Relaxed point defects in CaNd2Pt2 (R-3)

Each is one defect in a periodic cell, named by the atoms that it adds and removes. Nearby atoms may have rearranged, and its site needn't be the most stable one. Unless it was free, the lattice is the bulk crystal's, which may come from another functional.

One interstitial H atom (Ca3HNd6Pt6), relaxed in r2SCAN with the lattice free:
16
Lattice="4.4563 2.5728 -11.2044 -4.4562 2.5728 -11.2044 0 0.0001 16.8066" pbc="T T T"
Nd 1.204 3.248 -12.5
Pt 1.854 2.994 -9.617
Ca 4.452 2.574 -7.893
Pt -1.667 3.106 -7.289
Nd 1.036 1.996 -6.898
Nd -2.213 2.67 -4.405
Pt 0.932 2.686 -4.015
H 4.452 2.574 -2.851
Pt -0.94 2.461 -1.686
Nd 2.205 2.477 -1.296
Nd -1.044 3.152 1.197
Pt 1.659 2.041 1.587
Ca 4.452 2.574 2.192
Pt -1.862 2.154 3.916
Ca 4.452 2.574 5.553
Nd -1.212 1.899 6.799
